Relaxed structures: Zn0.5Cd0.5Se0.5Te0.5/MgSe0.625Te0.375 on GaSb(110)

Each layer is strained to the substrate's lattice, and an alloy is one quasirandom cell.

Bulk Zn0.5Cd0.5Se0.5Te0.5, strained in its (110) plane (8 Cd, 8 Se, 8 Te and 8 Zn atoms), relaxed in r2SCAN+rVV10:
32
Lattice="8.6394 0 0 0 12.218 0 0 0 8.5835" pbc="T T T"
Zn 8.501 0.157 1.125
Te 6.506 4.532 1.101
Zn 4.36 6.063 1.114
Te 2.029 10.878 1.113
Cd 4.472 0.051 1.227
Te 2.136 4.653 1.202
Zn 8.592 6.143 1.203
Se 6.647 10.743 1.243
Se 8.606 1.62 3.122
Zn 2.117 2.927 3.18
Se 8.477 7.544 3.25
Te 4.45 7.694 3.158
Zn 6.622 9.196 3.193
Se 4.348 1.749 3.252
Zn 6.526 3.011 3.279
Cd 2.004 9.081 3.272
Te 2.025 4.525 5.246
Zn 8.498 6.032 5.234
Se 6.536 10.625 5.205
Cd 4.37 12.16 5.196
Cd 8.595 0.085 5.311
Se 6.643 4.395 5.339
Cd 4.469 5.921 5.33
Se 2.121 10.769 5.308
Cd 2.11 9.228 7.442
Te 4.453 1.577 7.468
Zn 6.606 3.084 7.455
Te 8.597 7.453 7.477
Se 8.465 1.471 7.603
Cd 2.013 2.97 7.561
Te 4.356 7.585 7.575
Cd 6.535 9.346 7.551

A superlattice of the two layers (16 Cd, 32 Mg, 36 Se, 28 Te and 16 Zn atoms), relaxed in r2SCAN:
128
Lattice="8.6394 0 0 0 12.218 0 0 0 34.5208" pbc="T T T"
Cd 4.443 0.08 1.032
Zn 8.558 0.139 1.098
Te 2.133 4.646 1.063
Zn 4.338 6.094 1.11
Zn 8.617 6.201 1.113
Te 2.048 10.833 1.072
Te 6.505 4.609 1.151
Se 6.645 10.766 1.185
Se 8.605 1.628 3.079
Se 4.355 1.748 3.115
Zn 2.117 2.948 3.08
Se 8.484 7.584 3.192
Te 4.455 7.721 3.157
Zn 6.62 9.247 3.169
Zn 6.527 3.041 3.264
Cd 2.022 9.107 3.29
Cd 4.361 12.214 5.116
Te 2.023 4.528 5.167
Zn 8.499 6.049 5.166
Se 6.527 10.667 5.176
Cd 8.596 0.118 5.286
Se 6.643 4.407 5.33
Cd 4.461 5.925 5.308
Se 2.122 10.806 5.312
Te 4.45 1.599 7.424
Zn 6.605 3.104 7.449
Te 8.603 7.463 7.426
Cd 2.109 9.256 7.446
Cd 2.017 3.007 7.516
Cd 6.532 9.349 7.5
Se 8.472 1.501 7.583
Te 4.348 7.597 7.55
Zn 8.498 0.183 9.69
Te 6.5 4.557 9.68
Zn 4.353 6.089 9.682
Te 2.021 10.897 9.712
Cd 4.459 0.082 9.784
Te 2.133 4.667 9.768
Zn 8.593 6.166 9.751
Se 6.638 10.773 9.762
Se 8.595 1.649 11.684
Te 4.443 7.733 11.711
Zn 6.612 9.24 11.714
Se 4.345 1.76 11.838
Zn 2.117 2.941 11.76
Se 8.469 7.578 11.796
Zn 6.513 3.046 11.871
Cd 2.001 9.119 11.894
Se 6.519 10.69 13.71
Cd 4.348 0.016 13.843
Te 2.018 4.542 13.822
Zn 8.495 6.054 13.774
Cd 8.6 0.128 13.877
Se 6.625 4.418 13.942
Cd 4.449 5.947 13.861
Se 2.116 10.799 13.953
Cd 6.497 9.268 15.945
Te 8.621 7.458 16.011
Se 8.519 1.56 16.139
Zn 6.6 3.109 16.081
Te 4.307 7.554 16.135
Cd 2.112 9.279 16.106
Te 4.434 1.587 16.179
Cd 2.053 3.074 16.194
Se 6.536 4.45 18.178
Mg 0.086 0.154 18.292
Mg 4.346 5.816 18.266
Te 6.517 10.744 18.318
Se 2.106 10.796 18.31
Se 2.123 4.538 18.42
Mg 8.625 5.969 18.383
Mg 4.213 0.025 18.476
Mg 6.493 2.933 20.27
Mg 2.035 9.167 20.297
Se 0.041 1.589 20.424
Te 4.281 7.551 20.398
Se 4.285 1.601 20.506
Mg 2.147 3.063 20.514
Se 0.049 7.525 20.456
Mg 6.608 9.016 20.459
Mg 0.009 0.234 22.62
Te 6.538 4.485 22.571
Mg 4.202 5.94 22.617
Te 2.139 10.72 22.596
Te 6.508 10.731 22.627
Mg 4.317 0.192 22.672
Se 2.107 4.483 22.67
Mg 0.129 6.14 22.654
Se 0.042 1.566 24.83
Se 4.287 1.586 24.848
Mg 2.146 3.054 24.819
Se 0.047 7.533 24.845
Te 4.289 7.553 24.828
Mg 6.608 9.047 24.812
Mg 6.501 2.943 24.873
Mg 2.046 9.167 24.883
Mg 4.204 0.058 26.941
Se 6.537 4.49 26.918
Se 2.133 10.738 26.914
Mg 0.118 0.102 26.955
Se 2.113 4.497 26.953
Mg 4.326 5.814 26.956
Mg 0.008 6.017 26.963
Te 6.508 10.728 26.997
Mg 2.042 9.154 28.935
Se 4.28 1.586 29.033
Mg 6.499 2.929 28.953
Se 0.044 1.566 29.079
Mg 2.143 3.065 29.092
Se 0.049 7.522 29.088
Te 4.278 7.538 29.096
Mg 6.603 9.022 29.169
Mg 4.322 0.169 31.199
Te 6.543 4.5 31.222
Te 2.131 10.717 31.204
Mg 8.631 0.213 31.283
Se 2.095 4.484 31.257
Mg 4.203 5.935 31.325
Mg 0.116 6.154 31.309
Te 6.502 10.71 31.355
Se 4.302 1.594 33.34
Mg 2.117 2.981 33.358
Mg 2.032 9.106 33.449
Se 8.63 1.507 33.523
Mg 6.493 2.919 33.465
Te 4.348 7.616 33.506
Se 8.637 7.552 33.523
Mg 6.64 9.185 33.658
